Relaxed surfaces of NbMnPd6 (P4/mmm)

Miller indices refer to the conventional cell with roughly a = 3.9 Å, c = 7.9 Å. A slab's termination, or an adsorbate's site, needn't be the most stable one. Unless it was free, the lattice is the bulk crystal's, which may come from another functional.

A (101) slab (6 Mn, 6 Nb and 36 Pd atoms), relaxed in r2SCAN:
48
Lattice="7.9147 0 0 0 8.6958 0 0 0 25.3514" pbc="T T F"
Pd 1.954 0.992 7.496
Pd 4.035 5.287 7.57
Pd 5.848 3.286 8.328
Pd 2.038 3.549 8.316
Pd 0.001 7.936 8.321
Pd 3.953 7.951 8.3
Nb 0.073 1.755 9.217
Nb 3.867 1.796 9.193
Mn 2.058 6.188 9.17
Mn 5.883 6.174 9.191
Pd 5.924 0.199 9.898
Pd 7.885 4.407 9.955
Pd 1.989 0.072 10.071
Pd 3.972 4.371 10.121
Pd 1.938 2.713 10.893
Pd 5.968 2.702 10.946
Pd 7.871 7.034 10.88
Pd 4.005 7.072 10.93
Pd 3.96 1.023 11.777
Pd 7.912 0.996 11.782
Pd 1.956 5.308 11.793
Pd 5.952 5.283 11.832
Nb 7.911 3.607 12.644
Nb 3.953 3.597 12.707
Mn 1.983 7.935 12.701
Mn 5.94 7.964 12.65
Pd 1.995 1.921 13.519
Pd 5.913 1.896 13.558
Pd 0.003 6.181 13.574
Pd 3.955 6.208 13.569
Pd 0.048 0.132 14.422
Pd 2.01 4.501 14.405
Pd 3.913 0.17 14.472
Pd 5.895 4.491 14.458
Pd 0.015 2.832 15.23
Pd 5.946 7.132 15.281
Pd 3.927 2.797 15.397
Pd 1.967 7.004 15.453
Nb 4.031 5.449 16.134
Mn 1.925 1.029 16.16
Mn 6.015 1.016 16.181
Nb 7.825 5.408 16.158
Pd 5.995 3.655 17.035
Pd 1.89 3.918 17.024
Pd 3.959 7.964 17.03
Pd 7.911 7.949 17.052
Pd 0.077 1.917 17.782
Pd 5.911 6.211 17.855

A (304) slab (10 Mn, 10 Nb and 60 Pd atoms, net moment 0.3 μB), relaxed in r2SCAN with the first 32 atoms held:
80
Lattice="3.9573 0 0 0 28.1102 0 0 0 26.2041" pbc="T T F"
Mn 1.979 2.085 11.205
Pd 0 9.081 11.184
Pd 1.979 16.14 11.205
Pd 0 23.2 11.227
Pd 1.979 27.45 11.729
Nb 0 6.399 11.75
Pd 1.979 13.458 11.772
Pd 0 20.454 11.75
Pd 0 3.717 12.317
Mn 1.979 10.712 12.295
Pd 0 17.708 12.274
Pd 1.979 24.767 12.295
Pd 0 0.971 12.84
Pd 1.979 7.967 12.819
Nb 0 15.026 12.84
Pd 1.979 22.085 12.862
Pd 1.979 5.285 13.385
Pd 0 12.344 13.407
Mn 1.979 19.34 13.385
Pd 0 26.335 13.364
Pd 0 9.598 13.931
Pd 1.979 16.594 13.909
Nb 0 23.653 13.931
Pd 1.979 2.603 13.952
Pd 0 6.852 14.454
Pd 1.979 13.912 14.476
Pd 0 20.971 14.497
Mn 1.979 27.967 14.476
Nb 0 4.17 15.021
Pd 1.979 11.23 15.042
Pd 0 18.225 15.021
Pd 1.979 25.221 14.999
Pd 1.979 7.325 7.453
Nb 0 0.087 7.723
Pd 1.979 18.292 8.019
Pd 0 25.519 8.002
Mn 1.979 4.359 8.056
Pd 1.979 1.6 8.368
Pd 1.979 15.678 8.531
Pd 0 22.645 8.547
Nb 0 8.618 8.668
Pd 0 5.973 8.947
Pd 1.979 27.017 8.931
Pd 0 19.952 9.057
Mn 1.979 12.923 9.174
Pd 0 3.212 9.417
Pd 1.979 10.171 9.409
Nb 0 17.31 9.567
Pd 1.979 24.334 9.57
Pd 1.979 7.487 10.128
Pd 0 14.557 10.094
Mn 1.979 21.594 10.051
Pd 0 0.491 10.165
Pd 0 11.805 10.534
Pd 1.979 4.807 10.674
Pd 1.979 18.833 10.657
Nb 0 25.82 10.665
Pd 0 15.476 15.5
Pd 0 1.5 15.585
Mn 1.979 8.514 15.603
Pd 1.979 22.558 15.564
Pd 1.979 5.824 16.058
Nb 0 12.807 16.202
Pd 1.979 19.893 16.185
Pd 0 26.845 16.2
Pd 1.979 3.114 16.611
Pd 0 10.137 16.655
Mn 1.979 17.163 16.657
Pd 0 24.099 16.726
Pd 1.979 0.342 17.048
Pd 0 7.471 17.106
Nb 0 21.394 17.068
Pd 1.979 14.488 17.151
Pd 0 4.748 17.559
Mn 1.979 25.753 17.558
Pd 1.979 11.78 17.705
Pd 0 18.891 17.732
Pd 0 16.19 18.147
Pd 1.979 22.782 18.234
Pd 0 13.448 18.68

A (103) slab (10 Mn, 10 Nb and 60 Pd atoms), relaxed in r2SCAN with the first 28 atoms held:
80
Lattice="7.9147 0 0 0 14.174 0 0 0 25.5247" pbc="T T F"
Mn 1.979 6.172 11.141
Mn 5.936 6.172 11.141
Nb 0 13.259 11.141
Nb 3.957 13.259 11.141
Pd 0 10.565 11.649
Pd 3.957 10.565 11.649
Pd 1.979 3.436 11.714
Pd 5.936 3.436 11.714
Pd 1.979 0.742 12.222
Pd 5.936 0.742 12.222
Pd 0 7.829 12.222
Pd 3.957 7.829 12.222
Pd 1.979 12.222 12.73
Pd 5.936 12.222 12.73
Pd 0 5.093 12.795
Pd 3.957 5.093 12.795
Nb 0 2.399 13.303
Nb 3.957 2.399 13.303
Mn 1.979 9.486 13.303
Mn 5.936 9.486 13.303
Pd 0 13.879 13.811
Pd 3.957 13.879 13.811
Pd 1.979 6.75 13.876
Pd 5.936 6.75 13.876
Pd 1.979 4.057 14.384
Pd 5.936 4.057 14.384
Pd 0 11.144 14.384
Pd 3.957 11.144 14.384
Pd 1.979 10.994 7.488
Pd 5.936 10.994 7.488
Pd 0 1.391 8.017
Pd 3.957 1.391 8.017
Pd 1.979 8.368 7.959
Pd 5.936 8.368 7.959
Pd 0 12.683 8.517
Pd 3.957 12.683 8.517
Pd 1.979 5.637 8.597
Pd 5.936 5.637 8.597
Mn 1.979 2.856 9.018
Mn 5.936 2.856 9.018
Nb 0 9.904 9.002
Nb 3.957 9.904 9.002
Pd 0 7.256 9.511
Pd 3.957 7.256 9.511
Pd 1.979 0.131 9.55
Pd 5.936 0.131 9.55
Pd 0 4.456 9.961
Pd 3.957 4.456 9.961
Pd 1.979 11.63 10.069
Pd 5.936 11.63 10.069
Pd 1.979 8.913 10.604
Pd 5.936 8.913 10.604
Pd 0 1.777 10.684
Pd 3.957 1.777 10.684
Pd 1.979 1.339 14.885
Pd 5.936 1.339 14.885
Pd 0 8.404 14.9
Pd 3.957 8.404 14.9
Nb 0 5.677 15.469
Nb 3.957 5.677 15.469
Mn 1.979 12.816 15.483
Mn 5.936 12.816 15.483
Pd 0 3.041 16.035
Pd 3.957 3.041 16.035
Pd 1.979 10.131 16.081
Pd 5.936 10.131 16.081
Pd 0 0.267 16.613
Pd 3.957 0.267 16.613
Pd 1.979 7.466 16.635
Pd 5.936 7.466 16.635
Pd 1.979 4.747 17.071
Pd 5.936 4.747 17.071
Pd 0 11.702 17.098
Pd 3.957 11.702 17.098
Nb 0 9.036 17.316
Nb 3.957 9.036 17.316
Mn 1.979 1.933 17.407
Mn 5.936 1.933 17.407
Pd 0 6.446 18.057
Pd 3.957 6.446 18.057

A (110) slab (8 Mn, 8 Nb and 48 Pd atoms), relaxed in r2SCAN with the first 32 atoms held:
64
Lattice="7.7432 0 0 0 11.1931 0 0 0 24.5739" pbc="T T F"
Pd 1.897 1.399 10.188
Pd 5.846 1.399 10.188
Pd 1.897 4.197 10.188
Pd 5.846 4.197 10.188
Pd 1.897 6.996 10.188
Pd 5.846 6.996 10.188
Pd 1.897 9.794 10.188
Pd 5.846 9.794 10.188
Pd 0 0 11.587
Mn 3.872 0 11.587
Nb 0 2.798 11.587
Pd 3.872 2.798 11.587
Pd 0 5.597 11.587
Mn 3.872 5.597 11.587
Nb 0 8.395 11.587
Pd 3.872 8.395 11.587
Pd 1.897 1.399 12.987
Pd 5.846 1.399 12.987
Pd 1.897 4.197 12.987
Pd 5.846 4.197 12.987
Pd 1.897 6.996 12.987
Pd 5.846 6.996 12.987
Pd 1.897 9.794 12.987
Pd 5.846 9.794 12.987
Nb 0 0 14.386
Pd 3.872 0 14.386
Pd 0 2.798 14.386
Mn 3.872 2.798 14.386
Nb 0 5.597 14.386
Pd 3.872 5.597 14.386
Pd 0 8.395 14.386
Mn 3.872 8.395 14.386
Pd 1.836 1.379 7.465
Pd 5.907 1.379 7.465
Pd 1.83 4.225 7.464
Pd 5.913 4.225 7.464
Pd 1.836 6.976 7.465
Pd 5.907 6.976 7.465
Pd 1.83 9.822 7.464
Pd 5.913 9.822 7.464
Pd 3.872 5.595 8.688
Pd 3.872 11.192 8.688
Nb 0 0.003 8.783
Pd 0 2.798 8.82
Mn 3.872 2.798 8.82
Nb 0 5.599 8.783
Pd 0 8.395 8.82
Mn 3.872 8.394 8.82
Pd 1.905 1.411 15.823
Pd 5.838 1.411 15.823
Pd 1.902 4.188 15.824
Pd 5.841 4.188 15.824
Pd 1.905 7.008 15.823
Pd 5.838 7.008 15.823
Pd 1.902 9.785 15.824
Pd 5.841 9.785 15.824
Nb 0 2.797 16.921
Nb 0 8.394 16.921
Mn 3.872 0.004 17.023
Mn 3.872 5.6 17.023
Pd 0 0.004 17.133
Pd 3.872 2.801 17.133
Pd 0 5.601 17.133
Pd 3.872 8.398 17.133

A (302) slab (10 Mn, 10 Nb and 60 Pd atoms, net moment 0.7 μB), relaxed in r2SCAN with the first 32 atoms held:
80
Lattice="3.9573 0 0 0 24.5409 0 0 0 27.8782" pbc="T T F"
Pd 1.979 5.415 11.748
Mn 1.979 17.685 11.748
Pd 1.979 23.784 11.735
Pd 1.979 11.587 11.76
Pd 0 1.112 12.372
Pd 0 7.211 12.36
Nb 0 13.383 12.372
Pd 0 19.554 12.385
Pd 1.979 2.981 13.009
Mn 1.979 9.08 12.996
Pd 1.979 15.178 12.984
Pd 1.979 21.35 12.996
Nb 0 4.777 13.621
Pd 0 10.949 13.633
Pd 0 17.047 13.621
Pd 0 23.146 13.608
Mn 1.979 0.474 14.245
Pd 1.979 6.573 14.233
Pd 1.979 12.744 14.245
Pd 1.979 18.916 14.257
Pd 0 2.343 14.882
Pd 0 8.442 14.869
Pd 0 14.54 14.857
Nb 0 20.712 14.869
Pd 1.979 4.139 15.494
Pd 1.979 10.31 15.506
Mn 1.979 16.409 15.494
Pd 1.979 22.508 15.481
Pd 0 5.935 16.106
Nb 0 12.106 16.118
Pd 0 18.278 16.13
Pd 0 24.377 16.118
Pd 0 4.816 7.549
Pd 1.979 13.121 7.997
Pd 1.979 6.67 8.066
Pd 0 8.516 8.668
Pd 0 2.327 8.762
Nb 0 14.675 8.845
Pd 0 20.754 8.766
Pd 1.979 16.382 9.184
Pd 1.979 4.193 9.303
Mn 1.979 10.34 9.325
Pd 1.979 22.581 9.298
Nb 0 6.06 9.786
Pd 0 12.208 9.794
Pd 0 18.262 9.853
Pd 0 24.424 9.902
Mn 1.979 1.734 10.49
Pd 1.979 7.863 10.512
Pd 1.979 14.003 10.527
Pd 1.979 20.116 10.537
Nb 0 21.979 11.023
Pd 0 9.724 11.099
Pd 0 15.828 11.139
Pd 0 3.642 11.159
Mn 1.979 7.8 16.736
Pd 1.979 13.941 16.718
Pd 1.979 20.047 16.743
Pd 1.979 1.683 16.751
Pd 0 21.838 17.342
Pd 0 9.654 17.364
Nb 0 3.443 17.462
Pd 0 15.842 17.527
Pd 1.979 5.32 17.944
Pd 1.979 11.502 17.95
Mn 1.979 23.711 18.043
Pd 1.979 17.694 18.126
Nb 0 19.476 18.466
Pd 0 1.017 18.593
Pd 0 7.236 18.701
Pd 0 13.282 18.678
Mn 1.979 15.085 19.117
Pd 1.979 2.891 19.207
Pd 1.979 21.104 19.217
Pd 1.979 9.128 19.368
Nb 0 10.815 19.651
Pd 0 23.053 19.74
Pd 0 4.729 19.812
Mn 1.979 6.561 20.239
Pd 1.979 12.381 20.484

A (110) slab (8 Mn, 8 Nb and 48 Pd atoms), relaxed in r2SCAN:
64
Lattice="7.7432 0 0 0 11.1931 0 0 0 25.9731" pbc="T T F"
Pd 5.91 1.381 7.509
Pd 5.912 4.218 7.509
Pd 5.91 6.977 7.509
Pd 5.912 9.815 7.509
Pd 3.892 -0.001 8.769
Pd 0.079 2.797 8.776
Pd 3.892 5.596 8.769
Pd 0.079 8.394 8.776
Mn 3.879 2.796 8.875
Mn 3.879 8.393 8.875
Nb 7.608 0.001 8.964
Nb 7.608 5.597 8.964
Pd 1.925 1.381 10.113
Pd 1.926 4.215 10.11
Pd 1.925 6.978 10.113
Pd 1.926 9.812 10.11
Pd 5.819 1.402 10.238
Pd 5.819 4.193 10.238
Pd 5.819 6.998 10.238
Pd 5.819 9.79 10.238
Nb 0.063 2.799 11.5
Nb 0.063 8.396 11.5
Mn 3.854 0.002 11.576
Pd 3.829 2.797 11.621
Pd 0.025 5.595 11.582
Mn 3.854 5.599 11.576
Pd 3.829 8.394 11.621
Pd 0.025 11.191 11.582
Pd 1.881 1.391 12.989
Pd 5.862 1.408 12.984
Pd 1.884 4.204 12.988
Pd 5.859 4.191 12.985
Pd 1.881 6.987 12.989
Pd 5.862 7.004 12.984
Pd 1.884 9.801 12.988
Pd 5.859 9.787 12.985
Pd 3.914 0.001 14.352
Mn 3.889 2.796 14.397
Pd 7.718 2.8 14.391
Pd 3.914 5.598 14.352
Mn 3.889 8.392 14.397
Pd 7.718 8.396 14.391
Nb 7.68 5.595 14.473
Nb 7.68 11.192 14.473
Pd 1.924 1.396 15.735
Pd 1.924 4.202 15.735
Pd 1.924 6.993 15.735
Pd 1.924 9.798 15.735
Pd 5.818 1.417 15.86
Pd 5.817 4.179 15.863
Pd 5.818 7.013 15.86
Pd 5.817 9.776 15.863
Nb 0.135 2.798 17.009
Nb 0.135 8.394 17.009
Mn 3.864 0.002 17.098
Mn 3.864 5.599 17.098
Pd 7.664 0.001 17.197
Pd 3.852 2.799 17.204
Pd 7.664 5.597 17.197
Pd 3.852 8.395 17.204
Pd 1.834 1.417 18.464
Pd 1.832 4.177 18.464
Pd 1.834 7.014 18.464
Pd 1.832 9.773 18.464

A (104) slab (6 Mn, 6 Nb and 36 Pd atoms, net moment 0.1 μB), relaxed in r2SCAN with the first 24 atoms held:
48
Lattice="3.9573 0 0 0 17.6218 0 0 0 26.0482" pbc="T T F"
Pd 1.979 7.791 10.833
Nb 0 3.402 10.868
Pd 0 12.213 10.868
Pd 1.979 16.636 10.902
Pd 1.979 1.625 11.737
Pd 0 6.013 11.703
Mn 1.979 10.436 11.737
Pd 0 14.858 11.772
Pd 1.979 4.236 12.572
Pd 0 8.658 12.607
Pd 1.979 13.081 12.641
Nb 0 17.469 12.607
Pd 0 2.459 13.441
Mn 1.979 6.881 13.476
Pd 0 11.303 13.511
Pd 1.979 15.692 13.476
Pd 1.979 0.681 14.311
Pd 0 5.104 14.346
Nb 0 13.915 14.346
Pd 1.979 9.526 14.38
Mn 1.979 3.326 15.215
Pd 0 7.749 15.25
Pd 1.979 12.137 15.215
Pd 0 16.526 15.18
Pd 0 1.496 7.486
Pd 1.979 6.098 7.515
Pd 0 4.302 8.334
Pd 1.979 8.658 8.287
Mn 1.979 17.582 8.369
Nb 0 6.997 9.144
Pd 0 15.758 9.116
Pd 1.979 2.571 9.164
Pd 1.979 11.302 9.287
Pd 1.979 5.159 10.004
Pd 0 9.558 9.97
Mn 1.979 13.973 10.044
Pd 0 0.782 10.082
Pd 0 1.557 16.147
Nb 0 10.394 16.058
Pd 1.979 14.736 16.063
Pd 1.979 5.894 16.162
Mn 1.979 17.438 16.731
Pd 0 12.937 16.883
Pd 0 4.21 16.971
Pd 1.979 8.451 17.079
Nb 0 6.806 17.544
Pd 1.979 11.097 17.721
Pd 0 9.317 18.572

A (104) slab (6 Mn, 6 Nb and 36 Pd atoms, net moment 0.1 μB), relaxed in r2SCAN with the first 24 atoms held:
48
Lattice="3.9573 0 0 0 17.6218 0 0 0 26.0482" pbc="T T F"
Pd 1.979 4.236 10.798
Pd 0 8.658 10.833
Nb 0 17.469 10.833
Pd 1.979 13.081 10.868
Pd 0 2.459 11.668
Mn 1.979 6.881 11.703
Pd 0 11.303 11.737
Pd 1.979 15.692 11.703
Pd 1.979 0.681 12.537
Pd 0 5.104 12.572
Pd 1.979 9.526 12.607
Nb 0 13.915 12.572
Mn 1.979 3.326 13.441
Pd 1.979 12.137 13.441
Pd 0 16.526 13.407
Pd 0 7.749 13.476
Pd 0 1.549 14.311
Pd 1.979 5.971 14.346
Nb 0 10.36 14.311
Pd 1.979 14.748 14.276
Pd 0 12.971 15.146
Pd 0 4.194 15.215
Pd 1.979 8.582 15.18
Mn 1.979 17.393 15.18
Pd 1.979 2.574 7.479
Pd 0 0.817 8.318
Pd 1.979 5.126 8.257
Nb 0 3.472 9.118
Pd 0 12.033 9.166
Pd 1.979 16.652 9.18
Pd 1.979 7.752 9.252
Pd 0 6.011 9.942
Pd 1.979 1.612 9.966
Mn 1.979 10.425 10.008
Pd 0 14.824 10.038
Pd 1.979 11.203 15.993
Pd 1.979 2.349 16.138
Nb 0 6.834 16.065
Pd 0 15.633 16.113
Mn 1.979 13.83 16.804
Pd 0 0.669 16.94
Pd 0 9.384 16.942
Pd 1.979 4.922 17.024
Nb 0 3.273 17.516
Pd 1.979 7.571 17.766
Pd 0 12.066 17.786
Mn 1.979 10.312 18.426
Pd 0 5.773 18.551
